Relaxed point defects in Si2ON2 (Cmc21)

Each is one defect in a periodic cell, named by the atoms that it adds and removes. Nearby atoms may have rearranged, and its site needn't be the most stable one. Unless it was free, the lattice is the bulk crystal's, which may come from another functional.

B in place of one Si atom (BN32O16Si31, charge +1, atomic moments summing to 1.4 μB), loosely relaxed in r2SCAN:
80
Lattice="8.8849 -5.5014 0 -8.8849 -5.5014 0 0 -5.5014 -9.7122" pbc="T T T"
Si 2.823 -12.965 -9.708
Si -2.815 -12.939 -9.708
B -7.285 -10.212 -9.71
Si 1.567 -10.171 -9.71
Si 2.905 -7.409 -9.71
O 0.161 -15.534 -9.52
O 4.405 -12.702 -9.453
O -0.003 -9.859 -9.486
O -4.403 -12.688 -9.435
N 2.37 -14.521 -8.991
N -2.343 -14.425 -8.955
N -1.951 -11.667 -8.953
N 6.911 -11.667 -8.969
N -6.847 -11.57 -8.984
N -2.481 -8.92 -8.96
N 1.945 -11.693 -8.947
N 2.451 -8.897 -8.945
Si -1.59 -11.814 -7.28
Si 1.565 -11.812 -7.271
Si -6.073 -9.093 -7.294
Si -2.895 -9.073 -7.301
Si 2.89 -9.067 -7.285
Si 6.065 -9.084 -7.304
Si -1.579 -6.338 -7.302
Si 1.581 -6.304 -7.298
O 0.01 -6.671 -7.151
O -4.484 -9.378 -7.132
O 4.474 -9.384 -7.133
O -0.011 -12.088 -7.027
N -2.482 -13.078 -6.529
N 2.452 -13.081 -6.529
N -6.956 -10.323 -6.506
N -2.004 -10.32 -6.524
N 1.991 -10.317 -6.513
N 6.953 -10.334 -6.526
N -2.497 -7.573 -6.533
N 2.495 -7.558 -6.529
Si -1.596 -10.172 -4.863
Si 1.563 -10.174 -4.852
Si -6.03 -7.417 -4.852
Si -2.877 -7.423 -4.861
Si 6.01 -7.429 -4.862
Si -1.579 -4.677 -4.853
Si 2.854 -7.421 -4.845
Si 1.564 -4.663 -4.837
O -0.015 -9.868 -4.648
O -4.453 -7.103 -4.637
O 4.432 -7.133 -4.614
O -0.009 -4.356 -4.59
N -1.965 -11.682 -4.102
N 1.959 -11.662 -4.064
N -6.399 -8.921 -4.085
N -2.498 -8.927 -4.098
N 2.449 -8.925 -4.067
N 6.38 -8.936 -4.099
N -1.96 -6.182 -4.1
N 1.951 -6.172 -4.086
Si -2.851 -9.075 -2.423
Si 2.839 -9.076 -2.394
Si -7.318 -6.317 -2.389
Si -1.584 -6.317 -2.431
Si 1.564 -6.307 -2.421
Si 7.302 -6.323 -2.434
Si -2.888 -3.573 -2.43
Si 2.886 -3.569 -2.421
O -0.006 -12.14 -2.182
O -4.428 -9.387 -2.174
O 4.416 -9.389 -2.179
O -0.007 -6.609 -2.178
N -1.909 -10.307 -1.676
N -6.377 -7.552 -1.657
N -2.481 -7.566 -1.671
N 2.455 -7.569 -1.663
N 6.369 -7.56 -1.678
N -1.973 -4.813 -1.672
N 1.966 -4.808 -1.661
N 1.967 -10.326 -1.538
Si -1.579 -4.665 -0.004
Si 7.439 -4.689 -0.016
Si -2.885 -1.919 -0.004

B in place of one Si atom (BN32O16Si31, atomic moments summing to 0.7 μB), loosely relaxed in r2SCAN:
80
Lattice="8.8849 -5.5014 0 -8.8849 -5.5014 0 0 -5.5014 -9.7122" pbc="T T T"
Si -2.822 -12.941 -9.711
Si 1.575 -10.166 -9.709
Si 2.889 -7.389 -9.705
O 0.155 -15.505 -9.489
O -0.001 -9.855 -9.484
O -4.405 -12.678 -9.444
O 4.407 -12.691 -9.444
N 2.377 -14.513 -8.995
N -2.357 -14.429 -8.958
N -1.946 -11.67 -8.957
N 6.918 -11.672 -8.968
N -6.867 -11.576 -8.983
N -2.485 -8.923 -8.96
N 1.947 -11.689 -8.949
N 2.463 -8.899 -8.947
Si -1.584 -11.816 -7.284
Si 1.572 -11.814 -7.274
Si -6.075 -9.098 -7.308
Si -2.898 -9.076 -7.3
Si 2.884 -9.063 -7.288
Si 6.06 -9.082 -7.305
Si -1.58 -6.337 -7.299
Si 1.571 -6.303 -7.318
O -4.483 -9.386 -7.116
O 4.47 -9.381 -7.119
O 0.001 -6.668 -7.113
O -0.006 -12.096 -7.028
N -2.481 -13.077 -6.53
N 2.459 -13.082 -6.529
N -6.96 -10.323 -6.511
N -1.996 -10.32 -6.527
N 1.988 -10.317 -6.513
N 6.945 -10.333 -6.526
N -2.504 -7.574 -6.534
N 2.488 -7.556 -6.532
Si -1.591 -10.176 -4.863
Si -2.877 -7.425 -4.859
Si 6.009 -7.428 -4.862
Si -1.58 -4.675 -4.852
Si 1.572 -10.172 -4.845
Si -6.033 -7.419 -4.849
Si 2.852 -7.424 -4.846
Si 1.565 -4.669 -4.842
O -0.011 -9.867 -4.65
O -4.453 -7.106 -4.633
O 4.432 -7.118 -4.628
O -0.009 -4.351 -4.595
N -1.961 -11.683 -4.102
N 1.956 -11.665 -4.062
N -6.396 -8.927 -4.088
N -2.497 -8.93 -4.098
N 2.459 -8.925 -4.067
N 6.377 -8.936 -4.102
N -1.956 -6.184 -4.102
N 1.947 -6.174 -4.091
Si -2.848 -9.08 -2.42
Si 2.827 -9.093 -2.379
Si -7.312 -6.293 -2.371
Si -1.578 -6.316 -2.431
Si 1.574 -6.315 -2.421
Si 7.313 -6.329 -2.432
Si -2.896 -3.573 -2.431
Si 2.882 -3.567 -2.418
O -0.001 -12.167 -2.19
O -4.427 -9.392 -2.178
O 4.418 -9.394 -2.183
O -0.003 -6.615 -2.18
N -1.902 -10.312 -1.675
N -6.377 -7.556 -1.658
N -2.479 -7.568 -1.674
N 2.478 -7.561 -1.669
N 6.367 -7.56 -1.678
N -1.966 -4.811 -1.676
N 1.963 -4.81 -1.663
N 1.939 -10.317 -1.545
Si 2.822 -7.468 0
B -7.288 -4.711 -0.003
Si -1.576 -4.664 -0.008
Si 7.448 -4.688 -0.012
Si -2.887 -1.919 -0.004

B in place of one Si atom (BN64O32Si63, charge -1), relaxed in r2SCAN:
160
Lattice="-8.8849 0 9.7122 8.8849 0 9.7122 -8.8849 11.0027 0" pbc="T T T"
N -6.41 7.602 0.754
Si -2.833 1.91 2.413
Si -1.57 4.671 2.432
Si -6.027 7.445 2.42
Si -7.313 10.21 2.369
O -4.451 7.104 2.659
O -8.875 9.836 2.664
N -1.93 0.671 3.192
N 1.93 0.681 3.193
N -2.491 3.424 3.183
N -6.938 6.186 3.182
N -6.393 8.954 3.167
Si -6.024 9.088 4.839
Si -1.568 0.82 4.865
Si 1.575 0.823 4.856
Si -6.019 3.561 4.883
Si -2.871 3.565 4.856
Si -7.308 6.329 4.855
Si -1.575 6.32 4.858
Si -11.755 9.075 4.854
O 0.002 1.149 5.123
O -4.442 3.888 5.103
O -8.885 6.645 5.097
O -4.446 9.399 5.093
N -2.505 2.057 5.615
N 2.505 2.061 5.618
N -6.935 4.822 5.614
N -1.946 4.81 5.613
N -6.391 7.577 5.607
N -2.498 7.566 5.611
N -10.827 10.311 5.615
N -6.939 10.32 5.621
N -6.402 2.063 5.652
Si -2.894 1.914 7.288
Si 2.887 1.919 7.288
Si -7.302 4.672 7.29
Si -1.577 4.663 7.288
Si 1.578 4.667 7.287
Si -11.758 7.42 7.283
Si -6.017 7.428 7.281
Si -2.869 7.426 7.286
Si -10.457 10.173 7.289
Si -7.307 10.176 7.292
Si -1.557 10.17 7.285
Si -6.061 1.886 7.353
O -4.46 1.591 7.533
O 4.46 1.59 7.537
O 0.001 4.341 7.53
O -8.881 4.362 7.52
O -4.443 7.103 7.524
O -8.882 9.857 7.538
N -1.95 0.679 8.042
N 1.957 0.681 8.049
N -6.39 3.437 8.04
N -2.515 3.428 8.041
N 2.514 3.432 8.046
N -10.828 6.182 8.038
N -6.935 6.187 8.041
N -1.946 6.178 8.037
N 1.944 6.18 8.042
N -11.38 8.927 8.04
N -6.383 8.934 8.049
N -2.501 8.936 8.038
N -6.963 0.681 8.159
B -7.293 0.799 9.717
Si -1.574 0.825 9.714
Si 1.578 0.826 9.72
Si 7.47 0.819 9.708
Si -6.068 3.497 9.725
Si -11.713 3.55 9.716
Si -2.906 3.565 9.715
Si 2.891 3.572 9.72
Si -10.448 6.325 9.711
Si -7.301 6.315 9.717
Si -1.58 6.319 9.713
Si 1.58 6.338 9.718
Si -14.918 9.144 9.723
Si -11.755 9.074 9.714
Si -6.007 9.077 9.722
Si -2.855 9.093 9.715
O -8.738 1.065 9.933
O 0.002 1.145 9.955
O -4.481 3.847 9.975
O 4.475 3.848 9.969
O -0.003 6.618 9.961
O -8.876 6.651 9.953
O -13.32 9.385 9.965
O -4.434 9.404 9.964
N -6.457 1.982 10.42
N -15.812 10.409 10.431
N -2.499 2.062 10.468
N 2.495 2.069 10.479
N 6.491 2.057 10.468
N -10.819 4.817 10.469
N -6.948 4.802 10.467
N -1.974 4.812 10.465
N 1.98 4.827 10.474
N -11.374 7.563 10.468
N -6.382 7.566 10.476
N -2.496 7.57 10.465
N -10.822 10.314 10.467
N -6.933 10.32 10.481
N -1.92 10.324 10.462
Si -6.058 1.891 12.076
Si -2.896 1.912 12.135
Si 2.884 1.92 12.149
Si -7.31 4.663 12.139
Si -1.577 4.662 12.133
Si 1.586 4.671 12.144
Si -11.761 7.421 12.137
Si -2.866 7.424 12.138
Si -10.461 10.174 12.142
Si -1.555 10.169 12.133
Si -6.015 7.425 12.153
Si -7.306 10.178 12.156
O 4.467 1.599 12.347
O -4.468 1.598 12.359
O 0.004 4.349 12.363
O -8.886 4.358 12.4
O -4.44 7.106 12.39
O -8.884 9.866 12.392
N -1.963 0.676 12.896
N 1.967 0.678 12.917
N -6.393 3.413 12.878
N -2.499 3.421 12.894
N 2.501 3.425 12.912
N -10.84 6.179 12.899
N -6.934 6.176 12.9
N -1.944 6.175 12.89
N -11.379 8.926 12.896
N -6.395 8.931 12.917
N -2.494 8.932 12.894
Si -1.578 0.822 14.566
Si 1.578 0.824 14.594
Si -6.017 3.56 14.55
Si -2.872 3.568 14.567
Si -7.308 6.321 14.574
Si -1.573 6.323 14.564
Si -11.757 9.077 14.569
Si -6.026 9.088 14.598
O -0.004 1.143 14.796
O -4.445 3.894 14.802
O -8.885 6.641 14.812
O -4.443 9.398 14.815
N -2.496 2.063 15.328
N -6.936 4.807 15.322
N -1.947 4.813 15.319
N -6.393 7.567 15.334
N -2.499 7.563 15.32
N -10.831 10.316 15.324
N -6.934 10.332 15.369
Si -2.845 1.908 17.01
Si -1.568 4.673 16.992
Si -6.02 7.435 17.011
Si -7.311 10.215 17.068
O -4.444 7.094 17.24
O -8.883 9.809 17.232
N -2.481 3.427 17.75
N -1.894 0.683 17.753
N -6.376 8.941 17.761

C in place of one N atom (CN31O16Si32, charge +1), relaxed in r2SCAN:
80
Lattice="8.8849 -5.5014 0 -8.8849 -5.5014 0 0 -5.5014 -9.7122" pbc="T T T"
Si -2.861 -12.917 -9.709
Si 1.582 -10.174 -9.71
Si 7.32 -10.169 -9.708
O 0.015 -9.851 -9.459
O 0.01 -15.36 -9.429
O -4.434 -12.591 -9.448
O 4.444 -12.633 -9.448
N -2.486 -14.427 -8.955
N 2.503 -14.442 -8.976
N -6.968 -11.729 -9.002
N -1.934 -11.679 -8.952
N 1.958 -11.688 -8.957
N 6.921 -11.674 -8.956
N 2.516 -8.942 -8.957
N -2.469 -8.928 -8.949
Si -1.559 -11.836 -7.282
Si 1.572 -11.821 -7.289
Si -2.817 -9.085 -7.28
Si 2.89 -9.1 -7.291
Si 6.023 -9.066 -7.286
Si -5.937 -9.018 -7.335
Si 1.529 -6.427 -7.35
Si -1.614 -6.318 -7.288
O 0.013 -12.177 -7.039
O -4.406 -9.412 -7.041
O 4.453 -9.396 -7.03
O -0.035 -6.639 -7.047
N -2.49 -13.066 -6.524
N 2.516 -13.062 -6.533
C -6.882 -10.355 -6.522
N -1.918 -10.326 -6.52
N 1.943 -10.316 -6.531
N 6.925 -10.318 -6.526
N -2.493 -7.574 -6.52
N 2.481 -7.581 -6.522
Si 1.575 -10.185 -4.854
Si 6.015 -7.418 -4.853
Si -1.592 -4.669 -4.858
Si -1.562 -10.181 -4.843
Si -5.997 -7.425 -4.844
Si -2.85 -7.428 -4.844
Si 2.864 -7.439 -4.836
Si 1.568 -4.676 -4.754
O -0.004 -4.311 -4.67
O 0.01 -9.863 -4.595
O -4.427 -7.109 -4.613
O 4.435 -7.093 -4.633
N -1.948 -11.685 -4.091
N 1.953 -11.698 -4.105
N 2.504 -8.951 -4.099
N -6.366 -8.935 -4.073
N -2.48 -8.934 -4.093
N 6.385 -8.93 -4.095
N -1.928 -6.18 -4.096
N 1.938 -6.204 -4.073
Si -2.845 -9.084 -2.42
Si 2.877 -9.096 -2.425
Si -7.304 -6.35 -2.429
Si -1.57 -6.327 -2.418
Si 1.574 -6.344 -2.399
Si 7.325 -6.335 -2.422
Si -2.867 -3.578 -2.42
Si 2.907 -3.592 -2.403
O 0.011 -12.185 -2.189
O -4.414 -9.434 -2.17
O 4.447 -9.414 -2.175
O 0.002 -6.653 -2.159
N -1.909 -10.318 -1.671
N 1.947 -10.336 -1.679
N -6.357 -7.58 -1.681
N -2.498 -7.567 -1.67
N 2.506 -7.583 -1.674
N 6.386 -7.567 -1.669
N -1.934 -4.814 -1.669
N 1.961 -4.828 -1.666
Si 2.876 -7.421 -0.014
Si -7.315 -4.695 -0.013
Si -1.556 -4.673 0
Si -2.863 -1.925 0
Si 2.893 -1.937 -0.015

C in place of one N atom (CN63O32Si64, charge -1), relaxed in r2SCAN:
160
Lattice="-8.8849 0 9.7122 8.8849 0 9.7122 -8.8849 11.0027 0" pbc="T T T"
N -6.368 7.549 0.746
Si -2.834 1.901 2.44
Si -1.554 4.667 2.433
Si -6.013 7.419 2.427
Si -7.355 10.167 2.416
O -8.915 9.655 2.603
O -4.437 7.08 2.668
C 1.799 0.722 3.141
N -1.89 0.665 3.196
N -2.478 3.421 3.187
N -6.935 6.17 3.183
N -6.398 8.908 3.173
Si -6.035 9.103 4.838
Si -1.555 0.817 4.886
Si 1.538 0.835 4.852
Si -6.011 3.578 4.857
Si -2.867 3.569 4.856
Si -7.306 6.334 4.853
Si -1.574 6.325 4.859
Si -11.766 9.076 4.859
O -4.439 3.907 5.094
O -8.882 6.649 5.1
O -4.449 9.403 5.094
O -0.028 1.136 5.297
N -6.384 2.068 5.61
N -2.524 2.056 5.607
N 2.481 2.084 5.633
N -6.94 4.818 5.606
N -1.944 4.813 5.613
N -6.385 7.575 5.605
N -2.502 7.567 5.61
N -10.842 10.305 5.622
N -6.947 10.317 5.637
Si -6.018 1.92 7.289
Si -2.874 1.918 7.284
Si 2.865 1.925 7.283
Si -7.306 4.677 7.28
Si -1.568 4.672 7.285
Si 1.58 4.668 7.28
Si -11.754 7.418 7.285
Si -6.018 7.431 7.276
Si -2.872 7.422 7.284
Si -10.456 10.168 7.29
Si -7.315 10.175 7.29
Si -1.572 10.173 7.281
O -4.445 1.597 7.532
O 4.442 1.601 7.536
O -8.879 4.349 7.526
O 0.004 4.35 7.527
O -4.445 7.1 7.527
O -8.888 9.843 7.56
N -6.941 0.681 8.038
N -1.949 0.677 8.043
N -6.371 3.444 8.022
N -2.49 3.428 8.035
N -10.826 6.178 8.043
N -6.944 6.189 8.033
N -1.943 6.183 8.041
N 1.946 6.178 8.038
N -11.385 8.925 8.043
N -6.388 8.931 8.048
N -2.497 8.931 8.039
N 1.95 0.68 8.051
N 2.501 3.433 8.052
Si -7.297 0.823 9.732
Si -1.57 0.829 9.713
Si 1.58 0.825 9.717
Si 7.326 0.824 9.712
Si -11.746 3.57 9.722
Si -5.998 3.58 9.701
Si -2.861 3.582 9.709
Si 2.877 3.573 9.718
Si -10.453 6.325 9.716
Si -7.306 6.325 9.709
Si -1.567 6.33 9.715
Si 1.58 6.32 9.713
Si -14.908 9.07 9.706
Si -11.759 9.075 9.715
Si -6.016 9.075 9.714
Si -2.867 9.083 9.713
O -8.879 1.166 9.925
O -4.426 3.935 9.937
O 0.006 1.145 9.964
O 4.451 3.896 9.965
O 0.007 6.649 9.953
O -8.88 6.651 9.954
O -13.33 9.393 9.952
O -4.442 9.399 9.958
N -6.342 2.075 10.425
N -15.86 10.28 10.425
N -2.484 2.077 10.465
N 2.513 2.061 10.475
N 6.401 2.063 10.475
N -10.82 4.814 10.472
N -6.932 4.82 10.459
N -1.932 4.82 10.469
N 1.945 4.808 10.47
N -11.378 7.566 10.47
N -6.387 7.569 10.469
N -2.497 7.57 10.469
N -10.831 10.32 10.467
N -6.937 10.318 10.473
N -1.953 10.326 10.469
Si -6.041 1.91 12.137
Si -2.875 1.93 12.137
Si 2.894 1.914 12.146
Si -7.289 4.674 12.139
Si -1.566 4.672 12.144
Si 1.581 4.666 12.143
Si -11.754 7.416 12.142
Si -6.02 7.423 12.142
Si -2.877 7.421 12.143
Si -1.556 10.141 12.141
Si -10.461 10.175 12.141
Si -7.31 10.174 12.143
O -4.433 1.629 12.364
O 4.469 1.585 12.393
O 0.007 4.345 12.387
O -8.868 4.354 12.382
O -4.449 7.087 12.381
O -8.885 9.854 12.385
N -1.943 0.683 12.892
N 1.956 0.679 12.898
N -2.485 3.434 12.902
N 2.512 3.424 12.894
N -6.322 3.482 12.877
N -10.824 6.177 12.898
N -6.957 6.199 12.892
N -1.941 6.184 12.897
N -11.382 8.928 12.894
N -6.385 8.935 12.898
N -2.539 8.935 12.895
Si -1.574 0.826 14.565
Si 1.575 0.826 14.571
Si -6.009 3.566 14.559
Si -2.87 3.576 14.571
Si -7.313 6.322 14.567
Si -1.57 6.326 14.571
Si -11.767 9.079 14.566
Si -6.022 9.076 14.573
O 0.001 1.149 14.807
O -4.435 3.9 14.837
O -8.887 6.65 14.819
O -4.452 9.398 14.827
N -2.494 2.066 15.327
N -6.934 4.819 15.322
N -1.939 4.815 15.327
N -6.388 7.564 15.32
N -2.502 7.564 15.323
N -10.832 10.318 15.319
N -6.947 10.317 15.322
Si -2.871 1.918 16.999
Si -1.568 4.668 16.999
Si -6.014 7.418 16.992
Si -7.31 10.176 17.002
O -4.441 7.087 17.236
O -8.886 9.845 17.233
N -6.379 8.926 17.737
N -1.947 0.675 17.75
N -2.491 3.427 17.759

C in place of one N atom (CN63O32Si64, atomic moments summing to 0.5 μB), relaxed in r2SCAN:
160
Lattice="-8.8849 0 9.7122 8.8849 0 9.7122 -8.8849 11.0027 0" pbc="T T T"
N -6.379 7.556 0.746
Si -2.86 1.917 2.431
Si -1.568 4.67 2.429
Si -6.007 7.41 2.42
Si -7.366 10.102 2.378
O -8.93 9.743 2.62
O -4.437 7.088 2.67
N -1.922 0.675 3.185
C 1.903 0.678 3.169
N -2.494 3.428 3.184
N -6.941 6.178 3.179
N -6.398 8.916 3.175
Si -1.586 0.823 4.869
Si 1.547 0.833 4.926
Si -6.018 3.578 4.854
Si -2.876 3.576 4.855
Si -7.315 6.329 4.85
Si -1.578 6.326 4.857
Si -11.768 9.075 4.858
Si -6.03 9.081 4.853
O -4.447 3.909 5.096
O -8.888 6.654 5.095
O -4.454 9.407 5.085
O -0.026 1.163 5.177
N -6.387 2.066 5.605
N -2.524 2.062 5.609
N 2.495 2.08 5.641
N -6.949 4.818 5.602
N -1.949 4.815 5.611
N -6.39 7.569 5.608
N -2.508 7.567 5.607
N -10.836 10.311 5.613
N -6.945 10.311 5.64
Si -6.021 1.92 7.279
Si -2.879 1.92 7.286
Si 2.877 1.926 7.304
Si -7.318 4.675 7.274
Si -1.574 4.671 7.283
Si 1.571 4.667 7.282
Si -11.758 7.419 7.283
Si -6.019 7.423 7.281
Si -2.875 7.421 7.281
Si -10.462 10.17 7.287
Si -7.314 10.167 7.306
Si -1.574 10.172 7.283
O -4.45 1.595 7.534
O 4.448 1.594 7.544
O -8.887 4.347 7.525
O -0.002 4.343 7.526
O -4.447 7.096 7.526
O -8.89 9.849 7.545
N -6.948 0.68 8.031
N -1.949 0.679 8.038
N 1.946 0.68 8.049
N -6.383 3.44 8.019
N -2.501 3.43 8.036
N -10.83 6.181 8.039
N -6.948 6.183 8.032
N -1.946 6.183 8.037
N 1.94 6.178 8.033
N -11.389 8.929 8.039
N -6.39 8.925 8.048
N -2.505 8.932 8.036
N 2.501 3.435 8.05
Si -7.308 0.816 9.709
Si -1.573 0.827 9.711
Si 1.572 0.827 9.72
Si 7.315 0.826 9.715
Si -11.753 3.577 9.715
Si -6.013 3.59 9.688
Si -2.869 3.58 9.709
Si 2.872 3.578 9.72
Si -10.459 6.328 9.711
Si -7.317 6.33 9.705
Si -1.574 6.33 9.711
Si 1.57 6.321 9.707
Si -14.899 9.062 9.689
Si -11.758 9.078 9.712
Si -6.02 9.075 9.717
Si -2.879 9.078 9.707
O -4.441 3.914 9.946
O -8.881 1.146 9.969
O -0.001 1.15 9.961
O 4.445 3.901 9.965
O -8.887 6.656 9.954
O -0.001 6.652 9.953
O -13.332 9.399 9.951
O -4.449 9.4 9.959
N -6.37 2.077 10.43
N -15.857 10.279 10.42
N -2.494 2.072 10.465
N 2.504 2.065 10.471
N 6.392 2.069 10.47
N -10.826 4.819 10.468
N -6.944 4.821 10.456
N -1.943 4.82 10.466
N 1.94 4.815 10.468
N -11.384 7.568 10.467
N -6.392 7.566 10.467
N -2.504 7.569 10.466
N -10.833 10.32 10.466
N -6.945 10.317 10.47
N -1.967 10.325 10.463
Si -2.855 1.924 12.139
Si 2.877 1.917 12.144
Si -5.987 1.965 12.102
Si -7.31 4.683 12.131
Si -1.573 4.675 12.14
Si 1.571 4.668 12.14
Si -11.752 7.42 12.139
Si -6.023 7.422 12.14
Si -2.885 7.417 12.138
Si -10.458 10.172 12.139
Si -7.314 10.173 12.142
Si -1.6 10.156 12.134
O -4.429 1.602 12.377
O 4.451 1.59 12.389
O -8.88 4.341 12.381
O -0.002 4.347 12.386
O -4.454 7.082 12.38
O -8.887 9.846 12.385
N -1.938 0.68 12.896
N 1.944 0.679 12.895
N -2.495 3.433 12.896
N 2.502 3.429 12.892
N -6.358 3.465 12.881
N -10.825 6.181 12.894
N -6.962 6.193 12.889
N -1.947 6.184 12.894
N -11.385 8.931 12.893
N -6.385 8.934 12.893
N -2.54 8.932 12.893
Si -1.574 0.825 14.571
Si 1.57 0.825 14.567
Si -6.014 3.575 14.568
Si -2.87 3.576 14.569
Si -7.321 6.324 14.565
Si -1.576 6.327 14.567
Si -11.764 9.079 14.565
Si -6.021 9.076 14.568
O -0.002 1.15 14.814
O -4.442 3.897 14.819
O -8.892 6.652 14.819
O -4.452 9.402 14.825
N -2.5 2.066 15.325
N -6.945 4.815 15.319
N -1.945 4.817 15.323
N -6.388 7.561 15.313
N -2.504 7.566 15.321
N -10.836 10.318 15.322
N -6.95 10.315 15.318
Si -2.866 1.92 17
Si -1.575 4.672 16.996
Si -6.016 7.413 16.984
Si -7.316 10.169 16.992
O -4.444 7.087 17.235
O -8.888 9.84 17.237
N -6.38 8.925 17.73
N -1.934 0.681 17.751
N -2.498 3.431 17.753

One interstitial P atom (N32O16PSi32, charge -3), relaxed in r2SCAN:
81
Lattice="8.8849 -5.5014 0 -8.8849 -5.5014 0 0 -5.5014 -9.7122" pbc="T T T"
Si -2.934 -12.961 -9.694
Si 2.936 -12.962 -9.694
Si -1.583 -10.21 -9.685
Si 1.586 -10.21 -9.685
Si -2.806 -7.408 -9.703
Si 2.809 -7.408 -9.703
Si -1.374 -15.588 -9.624
Si 1.376 -15.589 -9.624
O -4.496 -12.552 -9.494
O 4.499 -12.555 -9.497
O 0.002 -9.93 -9.439
N -7.041 -11.718 -8.994
N 7.042 -11.716 -8.992
N -6.248 -8.969 -8.977
N 6.25 -8.969 -8.977
N -2.477 -8.947 -8.955
N 2.481 -8.947 -8.955
N -1.978 -11.718 -8.939
N 1.982 -11.718 -8.938
P 0.002 -15.26 -7.831
Si -1.584 -11.842 -7.268
Si 1.587 -11.842 -7.268
Si -5.982 -9.107 -7.279
Si 5.984 -9.107 -7.28
Si -2.822 -9.026 -7.269
Si 2.824 -9.026 -7.269
Si -1.399 -6.219 -7.31
Si 1.399 -6.218 -7.311
O 0.001 -12.04 -7.018
O -4.391 -9.313 -7.026
O 4.393 -9.313 -7.025
O 0.001 -6.99 -6.812
N -2.474 -13.097 -6.508
N 2.476 -13.096 -6.508
N -1.969 -10.33 -6.516
N 1.97 -10.33 -6.516
N -2.451 -7.538 -6.539
N 2.453 -7.537 -6.54
N -6.651 -10.429 -6.401
N 6.654 -10.429 -6.401
Si -2.859 -7.431 -4.887
Si 2.861 -7.431 -4.888
Si -1.581 -10.179 -4.846
Si 1.584 -10.179 -4.846
Si -6.034 -7.443 -4.84
Si 6.036 -7.443 -4.84
Si -1.609 -4.723 -4.844
Si 1.611 -4.723 -4.844
O 0.001 -4.473 -4.682
O 0.002 -9.875 -4.619
O -4.45 -7.154 -4.616
O 4.452 -7.154 -4.616
N -1.959 -11.684 -4.087
N 1.962 -11.684 -4.087
N -6.463 -8.927 -4.065
N -2.494 -8.938 -4.084
N 2.497 -8.938 -4.085
N 6.465 -8.927 -4.065
N -1.971 -6.21 -4.047
N 1.973 -6.211 -4.047
Si -2.897 -9.119 -2.402
Si 2.899 -9.119 -2.402
Si -1.582 -6.376 -2.395
Si 1.583 -6.376 -2.395
Si -7.288 -6.287 -2.391
Si 7.292 -6.287 -2.391
Si -2.809 -3.582 -2.41
Si 2.813 -3.583 -2.41
O 0.002 -12.069 -2.221
O -4.497 -9.365 -2.233
O 4.499 -9.363 -2.232
O 0.001 -6.675 -2.166
N -6.458 -7.607 -1.656
N -2.525 -7.595 -1.651
N 2.526 -7.595 -1.651
N 6.463 -7.607 -1.656
N -2.129 -10.39 -1.609
N 2.132 -10.39 -1.61
N -1.934 -4.855 -1.646
N 1.936 -4.855 -1.647
O 0.001 -9.559 -0.765

One interstitial P atom (N32O16PSi32, charge -1), loosely relaxed in r2SCAN:
81
Lattice="8.8849 -5.5014 0 -8.8849 -5.5014 0 0 -5.5014 -9.7122" pbc="T T T"
Si -1.576 -10.221 -9.706
P 0.021 -14.411 -9.525
O -4.485 -12.515 -9.538
O 4.477 -12.508 -9.545
O 0.003 -9.888 -9.462
N 1.922 -11.766 -8.979
N -6.955 -11.738 -8.989
N -1.938 -11.741 -8.958
N 6.946 -11.717 -8.978
N -6.064 -9.024 -9.002
N -2.527 -8.973 -8.967
N 2.533 -8.997 -8.978
N 6.086 -9 -8.983
O 0.083 -13.861 -8.046
Si -1.556 -11.877 -7.275
Si 1.496 -11.936 -7.305
Si -5.978 -9.111 -7.295
Si -2.88 -9.101 -7.279
Si 2.863 -9.136 -7.287
Si 5.963 -9.099 -7.282
Si 1.57 -6.357 -7.319
Si -1.574 -6.338 -7.31
O -0.004 -6.656 -7.049
O -4.427 -9.396 -6.915
O 4.417 -9.414 -6.915
O -0.025 -11.868 -6.752
N -6.894 -10.374 -6.56
N 1.98 -10.393 -6.566
N 6.904 -10.348 -6.552
N 2.471 -7.613 -6.56
N -2.503 -13.103 -6.539
N 2.479 -13.123 -6.546
N -2.005 -10.353 -6.54
N -2.484 -7.585 -6.549
Si -1.572 -10.2 -4.891
Si 1.564 -10.225 -4.913
Si -6.032 -7.466 -4.886
Si 2.87 -7.47 -4.894
Si 6.024 -7.451 -4.872
Si -2.879 -7.448 -4.881
Si -1.574 -4.705 -4.891
Si 1.582 -4.722 -4.9
O 0.006 -4.419 -4.663
O -0.001 -9.855 -4.639
O 4.444 -7.151 -4.634
O -4.456 -7.144 -4.637
N -1.95 -11.704 -4.118
N 1.933 -11.728 -4.132
N -6.413 -8.974 -4.124
N -2.492 -8.951 -4.123
N 2.498 -8.98 -4.144
N 6.431 -8.952 -4.114
N -1.974 -6.199 -4.116
N 1.964 -6.222 -4.127
Si -2.9 -9.102 -2.464
Si 2.909 -9.12 -2.484
Si -7.3 -6.361 -2.457
Si 1.58 -6.388 -2.456
Si 2.835 -3.629 -2.454
Si -1.582 -6.372 -2.447
Si 7.303 -6.342 -2.445
Si -2.825 -3.612 -2.447
O -0.002 -6.685 -2.27
O 0 -12.112 -2.205
O -4.474 -9.424 -2.235
O 4.485 -9.421 -2.246
N -2.038 -10.37 -1.695
N 2.065 -10.396 -1.714
N -6.434 -7.636 -1.692
N -2.538 -7.595 -1.694
N 2.536 -7.615 -1.71
N 6.434 -7.618 -1.684
N -1.932 -4.864 -1.673
N 1.939 -4.881 -1.684
Si 2.926 -7.462 -0.027
Si -2.928 -7.445 -0.013
Si -7.146 -4.679 -0.032
Si 1.577 -4.739 -0.005
Si 7.167 -4.655 -0.009
Si -2.857 -1.95 -0.023
Si 2.854 -1.971 -0.029
